Relaxed structures from a DFT study of Br on O's site in Ta2O5 (C2/c)

They can include metastable forms and reference structures, such as a clean host or a free molecule. Learned potentials proposed many of the starting structures, and made any amorphous part.

A periodic cell (BrO49Ta20, charge +3), relaxed in DD-RSH-CAM:
70
Lattice="6.4114 -7.3006 0.0282 -7.7548 -2.4335 5.341 -5.068 -7.3006 -5.3974" pbc="T T T"
Br -5.248 -7.515 -4.484
Ta -1.118 -13.256 -4.179
Ta -3.739 -10.87 -3.891
Ta -3.211 -5.877 -3.892
O -1.825 -14.923 -3.388
O -1.769 -10.025 -3.378
O 2.085 -12.026 -2.796
O -7.221 -9.946 -2.652
O -4.25 -9.466 -2.738
O -0.796 -12.431 -2.608
O -0.748 -7.515 -2.546
O -3.268 -11.825 -2.055
O 3.07 -9.468 -2.049
O -3.216 -6.953 -2.033
Ta -1.452 -10.856 -1.53
Ta -7.84 -8.486 -1.478
O -6.037 -7.787 -1.507
O -6.059 -12.742 -1.356
O 0.338 -10.277 -1.394
Ta -4.255 -13.374 -1.294
Ta -1.398 -6.096 -1.313
Ta 2.072 -6.13 -1.339
O 0.336 -5.377 -1.296
Ta 2.046 -11.06 -1.209
Ta -4.278 -8.411 -1.205
O -2.415 -14.23 -0.668
O -8.881 -11.84 -0.721
O -2.429 -9.375 -0.668
O 3.847 -6.979 -0.699
O -2.496 -4.598 -0.674
O -4.964 -9.953 -0.19
O -4.895 -14.847 -0.123
O 1.426 -7.564 -0.105
O -4.986 -5.164 -0.11
O -7.803 -9.465 0.05
O 1.418 -2.591 -0.037
O -1.6 -2.266 0.01
O -7.856 -14.427 0.083
O -1.393 -11.827 0.063
O -1.423 -7.061 0.208
O -3.915 -12.472 0.642
O -10.229 -9.997 0.635
O -4.015 -2.808 0.634
O -3.956 -7.621 0.665
O 2.35 -5.163 0.685
Ta -8.407 -5.913 1.139
O -6.75 -11.664 1.243
Ta -5.005 -10.97 1.299
Ta -8.489 -10.907 1.254
Ta -2.102 -8.584 1.26
O -6.722 -6.742 1.33
O -0.393 -4.29 1.347
Ta -2.194 -3.678 1.254
O -0.353 -9.245 1.437
Ta 1.429 -8.54 1.432
Ta -4.954 -6.106 1.488
O -3.187 -10.06 1.985
O -9.386 -7.517 2.02
O -3.153 -5.219 2.054
O -5.685 -9.524 2.478
O 0.794 -7.055 2.582
O -5.64 -4.583 2.598
O -8.435 -4.955 2.725
O -2.147 -7.596 2.817
O -4.649 -6.999 3.349
O -4.615 -2.09 3.36
Ta -3.059 -11.048 3.838
Ta -2.726 -6.151 3.923
Ta -5.461 -3.686 4.159
O -7.58 -2.835 4.518

A periodic cell (BrO49Ta20, charge +2, net moment 1 μB), relaxed in DD-RSH-CAM:
70
Lattice="6.4114 -7.3006 0.0282 -7.7548 -2.4335 5.341 -5.068 -7.3006 -5.3974" pbc="T T T"
Br -5.352 -7.423 -4.298
Ta -1.1 -13.251 -4.151
Ta -3.725 -10.87 -3.898
Ta -3.268 -5.915 -3.915
O -1.848 -14.907 -3.368
O -1.77 -10.042 -3.363
O 2.11 -11.994 -2.795
O -7.21 -9.934 -2.655
O -4.252 -9.482 -2.725
O -0.797 -12.425 -2.585
O -0.759 -7.537 -2.555
O -3.267 -11.828 -2.048
O 3.103 -9.44 -2.041
O -3.215 -6.958 -2.006
Ta -1.446 -10.854 -1.496
Ta -7.848 -8.493 -1.467
O -6.072 -12.733 -1.354
O 0.347 -10.279 -1.382
O -6.058 -7.812 -1.371
Ta -4.27 -13.359 -1.294
Ta -1.413 -6.109 -1.328
Ta 2.079 -6.111 -1.342
O 0.328 -5.39 -1.313
Ta 2.093 -11.001 -1.233
Ta -4.284 -8.43 -1.195
O -2.432 -14.242 -0.676
O -8.882 -11.849 -0.713
O -2.422 -9.375 -0.657
O 3.839 -6.977 -0.706
O -2.486 -4.589 -0.676
O -4.932 -9.97 -0.159
O -4.902 -14.842 -0.129
O 1.426 -7.555 -0.105
O -4.961 -5.135 -0.118
O 1.432 -2.601 -0.039
O -1.574 -2.275 0.01
O -7.88 -14.399 0.093
O -1.411 -11.847 0.073
O -7.822 -9.482 0.055
O -1.422 -7.057 0.205
O -3.93 -12.488 0.639
O -10.25 -10.013 0.63
O -3.996 -2.787 0.639
O -3.942 -7.623 0.669
O 2.349 -5.163 0.681
Ta -8.427 -5.959 1.148
Ta -8.5 -10.929 1.241
O -6.745 -11.658 1.265
Ta -4.986 -10.983 1.346
Ta -2.101 -8.571 1.281
O -6.719 -6.741 1.329
Ta -2.181 -3.675 1.25
O -0.345 -9.232 1.403
Ta 1.431 -8.526 1.43
O -0.385 -4.294 1.353
Ta -4.948 -6.092 1.45
O -3.175 -10.062 1.994
O -9.411 -7.567 1.998
O -3.149 -5.208 2.044
O -5.686 -9.508 2.48
O 0.775 -7.053 2.587
O -5.627 -4.595 2.58
O -8.505 -5.024 2.719
O -2.151 -7.576 2.82
O -4.646 -6.987 3.345
O -4.612 -2.097 3.356
Ta -2.943 -10.985 3.885
Ta -2.757 -6.12 3.938
O -1.046 -10.244 4.08
Ta -5.521 -3.662 4.127

A periodic cell (BrO49Ta20, charge +1), relaxed in DD-RSH-CAM:
70
Lattice="6.4114 -7.3006 0.0282 -7.7548 -2.4335 5.341 -5.068 -7.3006 -5.3974" pbc="T T T"
Ta -1.074 -13.241 -4.146
Br -5.409 -7.384 -4.062
Ta -3.703 -10.864 -3.91
Ta -3.323 -5.943 -3.935
O -1.867 -14.886 -3.354
O -1.783 -10.054 -3.367
O 2.134 -11.96 -2.803
O -7.201 -9.915 -2.671
O -4.251 -9.509 -2.699
O -0.803 -12.407 -2.577
O -0.777 -7.552 -2.581
O -3.265 -11.841 -2.039
O 3.113 -9.424 -2.038
O -3.212 -6.963 -1.982
Ta -1.444 -10.86 -1.467
Ta -7.855 -8.496 -1.473
O -6.078 -12.727 -1.353
O 0.352 -10.286 -1.372
Ta -1.414 -6.118 -1.357
Ta -4.282 -13.353 -1.3
Ta 2.127 -10.958 -1.25
O -6.078 -7.845 -1.263
Ta 2.096 -6.106 -1.337
O 0.337 -5.402 -1.338
Ta -4.285 -8.44 -1.185
O -2.451 -14.257 -0.682
O -8.877 -11.861 -0.706
O -2.428 -9.374 -0.657
O 3.877 -6.964 -0.701
O -2.468 -4.575 -0.691
O -4.926 -14.856 -0.143
O -4.91 -9.986 -0.129
O 1.45 -7.546 -0.116
O -4.936 -5.125 -0.129
O -7.859 -9.493 0.048
O 1.425 -2.594 -0.045
O -1.526 -2.256 0.004
O -7.881 -14.38 0.101
O -1.429 -11.862 0.081
O -1.422 -7.048 0.188
O -3.941 -12.511 0.636
O -10.292 -10.026 0.603
O -3.979 -2.772 0.634
O -3.926 -7.627 0.681
O 2.349 -5.158 0.67
Ta -8.513 -10.953 1.205
Ta -8.447 -6.001 1.158
Ta -2.154 -3.656 1.226
O -6.748 -11.648 1.277
O -0.334 -9.207 1.347
Ta -2.103 -8.547 1.292
O -6.716 -6.739 1.323
Ta -4.971 -10.996 1.38
Ta 1.436 -8.518 1.426
Ta -4.946 -6.065 1.437
O -0.369 -4.294 1.355
O -3.157 -10.067 1.997
O -9.433 -7.609 1.98
O -3.118 -5.199 2.028
O -5.669 -9.501 2.484
O 0.758 -7.05 2.579
O -5.594 -4.619 2.573
O -8.558 -5.089 2.717
O -2.139 -7.571 2.827
O -4.626 -6.986 3.345
O -4.625 -2.095 3.336
Ta -2.818 -10.923 3.894
O -1.012 -10.304 3.92
Ta -2.786 -6.08 3.944
Ta -5.639 -3.605 4.094

A periodic cell (BrO49Ta20, net moment 1 μB), relaxed in DD-RSH-CAM:
70
Lattice="6.4114 -7.3006 0.0282 -7.7548 -2.4335 5.341 -5.068 -7.3006 -5.3974" pbc="T T T"
Ta -0.983 -13.262 -4.122
Br -5.383 -7.431 -4.037
Ta -3.671 -10.914 -3.941
Ta -3.354 -5.939 -3.941
O -1.773 -10.061 -3.371
O -1.913 -14.951 -3.311
O 2.137 -11.95 -2.802
O -7.195 -9.941 -2.66
O -4.227 -9.544 -2.693
O -0.779 -7.553 -2.589
O -0.775 -12.424 -2.52
O -3.259 -11.85 -2.04
O 3.11 -9.421 -2.032
O -3.213 -6.965 -1.984
Ta -1.435 -10.883 -1.48
Ta -7.855 -8.489 -1.486
O -6.071 -12.694 -1.368
O 0.353 -10.275 -1.365
Ta -1.416 -6.118 -1.374
Ta -4.294 -13.343 -1.302
O -6.077 -7.86 -1.264
Ta 2.109 -6.086 -1.295
O 0.337 -5.405 -1.348
Ta 2.124 -10.95 -1.237
Ta -4.275 -8.462 -1.206
O -2.461 -14.26 -0.673
O -8.889 -11.83 -0.723
O -2.425 -9.379 -0.66
O 3.899 -6.963 -0.699
O -2.466 -4.575 -0.703
O -4.951 -14.852 -0.149
O -4.912 -9.984 -0.119
O 1.454 -7.548 -0.112
O -4.944 -5.126 -0.14
O -7.86 -9.494 0.046
O 1.418 -2.588 -0.047
O -1.527 -2.253 0.004
O -7.909 -14.302 0.08
O -1.445 -11.854 0.093
O -1.42 -7.049 0.171
O -3.953 -12.507 0.645
O -10.289 -10.021 0.602
O 2.357 -5.138 0.642
O -3.976 -2.779 0.628
O -3.931 -7.626 0.668
Ta -8.521 -10.945 1.188
Ta -8.46 -6.004 1.156
Ta -2.145 -3.66 1.224
O -6.75 -11.638 1.28
Ta -2.093 -8.55 1.282
O -6.723 -6.734 1.309
O -0.362 -4.298 1.338
Ta -4.979 -10.983 1.396
O -0.335 -9.201 1.368
Ta 1.459 -8.505 1.442
Ta -4.945 -6.074 1.426
O -3.149 -10.069 1.999
O -9.446 -7.616 1.971
O -3.129 -5.19 1.988
O -5.652 -9.496 2.517
O 0.733 -7.04 2.582
O -5.605 -4.626 2.565
O -8.564 -5.097 2.72
O -2.142 -7.561 2.81
O -4.627 -6.982 3.321
O -4.634 -2.108 3.347
Ta -2.815 -10.916 3.893
O -1.018 -10.3 3.925
Ta -2.788 -6.073 3.935
Ta -5.636 -3.616 4.091

A periodic cell (BrO49Ta20, charge +2, atomic moments summing to 0.8 μB), relaxed in r2SCAN:
70
Lattice="6.4114 -7.3006 0.0282 -7.7548 -2.4335 5.341 -5.068 -7.3006 -5.3974" pbc="T T T"
Br -5.361 -7.438 -4.231
Ta -1.082 -13.241 -4.141
Ta -3.732 -10.887 -3.911
Ta -3.276 -5.905 -3.926
O -1.837 -14.918 -3.385
O -1.782 -10.062 -3.383
O 2.074 -11.969 -2.826
O -4.277 -9.478 -2.739
O -7.173 -9.948 -2.625
O -0.765 -12.438 -2.543
O -0.738 -7.56 -2.525
O -3.26 -11.816 -2.03
O 3.114 -9.431 -2.03
O -3.223 -6.948 -2.001
Ta -1.436 -10.844 -1.485
Ta -7.848 -8.491 -1.463
O -6.073 -12.661 -1.357
O 0.351 -10.208 -1.377
O -6.055 -7.754 -1.398
Ta -4.281 -13.348 -1.31
Ta -1.399 -6.102 -1.326
Ta 2.08 -6.103 -1.346
O 0.334 -5.328 -1.313
Ta 2.09 -10.984 -1.241
Ta -4.285 -8.426 -1.187
O -2.437 -14.233 -0.698
O -8.906 -11.832 -0.733
O -2.423 -9.358 -0.662
O 3.865 -6.959 -0.706
O -2.486 -4.578 -0.695
O -4.936 -14.859 -0.171
O -4.96 -9.992 -0.185
O -4.988 -5.152 -0.156
O 1.408 -7.574 -0.149
O 1.386 -2.617 -0.071
O -1.542 -2.272 0.031
O -7.839 -14.371 0.13
O -1.378 -11.831 0.104
O -7.803 -9.467 0.088
O -1.399 -7.042 0.236
O -10.271 -10.023 0.64
O -3.924 -12.513 0.652
O -3.94 -7.64 0.693
O 2.341 -5.175 0.687
O -3.991 -2.803 0.654
Ta -8.417 -5.976 1.149
Ta -8.507 -10.944 1.241
O -6.755 -11.719 1.266
Ta -4.995 -11.003 1.346
Ta -2.089 -8.577 1.3
O -6.719 -6.819 1.318
Ta -2.169 -3.689 1.256
O -0.338 -9.293 1.406
Ta 1.429 -8.533 1.415
Ta -4.962 -6.099 1.442
O -0.382 -4.37 1.355
O -3.172 -10.078 1.976
O -9.396 -7.582 1.991
O -3.152 -5.224 2.028
O -5.704 -9.496 2.449
O 0.749 -7.037 2.543
O -5.661 -4.583 2.538
O -8.475 -5.064 2.747
O -2.123 -7.584 2.864
O -4.643 -6.969 3.361
O -4.614 -2.077 3.36
Ta -2.895 -10.97 3.885
Ta -2.758 -6.092 3.95
O -1.056 -10.207 4.108
Ta -5.587 -3.633 4.103
